Relaxed point defects in Mg3MoO6 (R-3)

Each is one defect in a periodic cell, named by the atoms that it adds and removes. Nearby atoms may have rearranged, and its site needn't be the most stable one. Unless it was free, the lattice is the bulk crystal's, which may come from another functional.

Mo in place of one O atom (Mg24Mo9O47, charge +7, atomic moments summing to 0.9 μB), loosely relaxed in r2SCAN:
80
Lattice="0 0 -10.1142 -8.6075 4.9696 -3.3714 8.6075 4.9696 -3.3714" pbc="T T T"
Mg -1.304 8.265 -14.851
O -3.56 6.126 -14.168
O 2.638 7.682 -14.191
O 4.853 6.024 -13.983
Mo 0.107 5.136 -13.332
O -0.907 9.062 -12.998
O 7.141 5.117 -12.468
O 0.58 3.579 -12.407
O -1.454 5.122 -12.25
Mg -3.403 5.534 -12.304
Mg 2.201 7.784 -12.304
Mg 5.167 5.308 -12.189
O 0.962 6.241 -12.175
Mg -6.376 4.661 -11.612
Mo -4.21 2.575 -11.423
Mg -1.253 3.252 -11.437
Mg 2.188 4.486 -11.363
O -5.043 6.199 -11.311
Mg -0.747 6.954 -11.253
O -2.618 7.387 -11.298
O 3.465 6.143 -11.246
O 2.732 2.583 -10.972
O 5.295 3.833 -10.867
O 0.653 8.519 -10.898
O -3.304 3.799 -10.505
Mo -4.183 7.496 -10.198
Mo 4.071 7.389 -10.103
O -6.822 4.848 -9.603
O 1.523 4.546 -9.413
O -0.938 3.538 -9.31
O -0.352 6.535 -9.308
O 0.992 1.165 -9.06
Mg 2.444 2.561 -9.081
Mg 5.64 4.156 -8.982
O -3.607 6.145 -8.973
Mg 0.901 8.184 -8.982
O 5.001 6.147 -8.788
O 2.741 7.301 -8.838
Mg -2.957 4.268 -8.608
Mo -8.302 5.008 -8.594
Mo -0.082 4.942 -8.488
Mg -0.773 1.805 -8.283
O 3.8 3.76 -8.154
O -0.837 8.821 -8.163
Mg -5.495 5.931 -8.118
Mg -2.146 7.315 -8.08
Mg 2.755 5.314 -7.867
O -4.909 3.821 -7.837
O 7.202 5.767 -7.751
O -2.66 2.294 -7.443
O -1.609 5.134 -7.396
Mg 4.336 7.395 -7.282
O 0.936 4.941 -6.967
Mo 0.04 9.904 -6.885
O -0.21 1.828 -6.403
O -5.061 6.147 -6.223
O -2.562 7.342 -6.17
O 3.292 6.171 -6.14
O 0.629 8.415 -5.879
O 5.281 3.873 -5.768
O 2.886 2.801 -5.741
Mg 6.619 5.4 -5.736
Mo -1.873 2.293 -5.488
Mg 1.403 6.586 -5.474
Mg 0.977 3.197 -5.443
O -3.538 3.677 -5.391
Mg -2.156 5.39 -5.43
Mo -4.207 7.509 -5.262
Mg 3.581 4.567 -4.776
O -1.011 3.729 -4.745
O -7.01 4.839 -4.685
Mg -5.059 4.913 -4.546
O -0.587 6.352 -4.451
O 1.537 4.832 -4.365
O 1.123 1.355 -4.167
O 3.701 3.979 -2.821
O -4.824 3.96 -2.731
O -2.809 2.307 -2.571
Mg 1.361 1.727 -2.188
O -0.559 1.41 -1.222

Mo in place of one Mg atom (Mg23Mo9O48, charge +4), loosely relaxed in r2SCAN:
80
Lattice="0 0 -10.1142 -8.6075 4.9696 -3.3714 8.6075 4.9696 -3.3714" pbc="T T T"
O 0.59 8.636 -15.719
Mg -1.332 8.255 -14.746
O 2.688 7.676 -14.167
O -3.637 6.006 -14.15
O 4.958 6.001 -14.134
O -0.909 8.696 -12.818
O 0.579 3.568 -12.305
O -1.518 5.114 -12.344
O 0.903 6.187 -12.295
Mg 2.254 7.669 -12.274
O 7.151 5.275 -12.224
Mg 5.058 5.431 -12.219
Mg -3.51 5.453 -12.223
Mo -4.284 2.512 -11.81
Mo 4.321 2.529 -11.809
Mo 0.081 9.776 -11.653
Mg -0.841 6.87 -11.463
Mg -1.349 3.275 -11.411
Mg -6.451 4.64 -11.356
Mg 2.111 4.648 -11.385
O -5.232 6.238 -11.299
O -2.783 7.291 -11.284
O 3.44 6.23 -11.235
O 2.717 2.671 -10.774
O -3.325 3.776 -10.759
O 5.299 3.813 -10.793
O 0.653 8.425 -10.636
Mo 4.15 7.458 -9.979
O -0.634 6.361 -9.506
O 1.533 4.749 -9.418
O -7.027 4.77 -9.418
O -0.967 3.483 -9.346
O -3.714 6.058 -8.982
O 4.953 6.09 -9.001
O 0.763 1.3 -8.916
Mg 2.2 2.789 -8.864
Mg 5.664 4.181 -8.858
O 2.733 7.57 -8.853
Mg -3.037 4.181 -8.834
Mg 0.782 7.808 -8.789
Mo 0 5.066 -8.37
Mo -0.855 1.998 -8.053
Mg -5.591 5.78 -8.053
Mg -2.305 7.151 -8.016
O -2.704 2.299 -7.945
O -4.897 3.809 -7.903
O 3.711 3.879 -7.946
Mg 2.999 5.698 -7.927
O -0.882 8.627 -7.888
O 7.041 5.238 -7.462
O 0.545 3.362 -7.411
O -1.615 5.131 -7.421
O 0.934 6.203 -7.29
Mo 0.048 9.861 -6.923
Mo 4.299 2.489 -6.784
O -0.747 1.558 -6.318
O -5.264 6.175 -6.118
O 3.351 6.151 -6.064
O -2.678 7.287 -6.093
O 2.807 2.676 -5.625
O -3.424 3.723 -5.644
O 5.223 3.714 -5.615
Mg 6.367 5.348 -5.539
Mg 0.846 3.002 -5.427
Mg -2.134 5.328 -5.446
Mg 1.378 6.7 -5.349
Mg 3.53 4.508 -4.668
Mg -2.17 2.224 -4.649
O -0.887 3.761 -4.572
Mg -5.02 4.624 -4.616
O 1.524 4.797 -4.493
O -7.048 4.864 -4.53
O -0.583 6.393 -4.491
O 0.894 1.348 -4.113
Mo 0 4.957 -3.384
O -2.707 2.322 -2.745
O -4.941 3.966 -2.738
O 3.657 3.962 -2.735
Mg 1.423 1.783 -2.184
O -0.674 1.344 -1.126

Mo in place of one Mg atom (Mg23Mo9O48, charge +3, atomic moments summing to 0.9 μB), loosely relaxed in r2SCAN:
80
Lattice="0 0 -10.1142 -8.6075 4.9696 -3.3714 8.6075 4.9696 -3.3714" pbc="T T T"
O 0.588 8.62 -15.718
Mg -1.332 8.262 -14.753
O -3.641 5.999 -14.154
O 2.686 7.672 -14.17
O 4.953 5.993 -14.139
O -0.92 8.692 -12.819
O 0.588 3.57 -12.308
O -1.52 5.111 -12.331
O 0.887 6.197 -12.299
Mg 2.247 7.677 -12.27
O 7.133 5.268 -12.23
Mg 5.054 5.445 -12.217
Mg -3.516 5.455 -12.225
Mo 4.321 2.526 -11.814
Mo 0.076 9.776 -11.659
Mg -1.343 3.275 -11.391
Mg -6.462 4.642 -11.366
Mg 2.108 4.652 -11.38
Mg -0.843 6.866 -11.424
O -5.232 6.234 -11.294
O 3.414 6.225 -11.255
O -2.791 7.292 -11.289
O 2.721 2.676 -10.773
O -3.332 3.773 -10.758
O 5.291 3.808 -10.79
O 0.65 8.421 -10.645
Mo 4.203 7.455 -10.033
O -0.643 6.368 -9.48
O -7.042 4.773 -9.433
O 1.542 4.762 -9.428
O -0.963 3.482 -9.35
O -3.704 6.06 -8.98
O 4.944 6.081 -8.99
O 0.789 1.299 -8.933
Mg 2.189 2.803 -8.86
Mg 5.66 4.185 -8.854
O 2.758 7.579 -8.898
Mg -3.029 4.177 -8.828
Mg 0.792 7.811 -8.777
Mo 0.007 5.027 -8.35
Mo -0.847 1.966 -8.032
Mg 2.995 5.719 -7.96
Mg -5.597 5.775 -8.05
Mg -2.257 7.145 -8.032
O -2.772 2.315 -7.941
O -4.932 3.833 -7.907
O 3.702 3.879 -7.933
O -0.884 8.65 -7.906
O 7.039 5.233 -7.455
O 0.588 3.422 -7.376
O -1.612 5.129 -7.406
O 0.947 6.235 -7.313
Mo 0.05 9.883 -6.897
Mo 4.294 2.488 -6.777
O -0.7 1.563 -6.278
O -5.261 6.178 -6.12
O 3.353 6.153 -6.074
O -2.678 7.287 -6.101
O 2.804 2.668 -5.612
O -3.418 3.724 -5.634
O 5.219 3.715 -5.621
Mg 6.394 5.332 -5.52
Mg 0.839 2.993 -5.415
Mg -2.141 5.321 -5.445
Mg 1.371 6.697 -5.375
Mg -2.177 2.218 -4.657
Mg 3.53 4.512 -4.671
O -0.89 3.756 -4.552
Mg -5.032 4.595 -4.639
O -7.048 4.844 -4.548
O 1.523 4.803 -4.492
O -0.596 6.388 -4.496
O 0.905 1.332 -4.095
Mo -0.004 4.964 -3.38
O -2.704 2.316 -2.745
O -4.939 3.962 -2.743
O 3.659 3.958 -2.741
Mg 1.418 1.765 -2.164
Mo -4.282 2.507 -1.702
O -0.669 1.353 -1.132
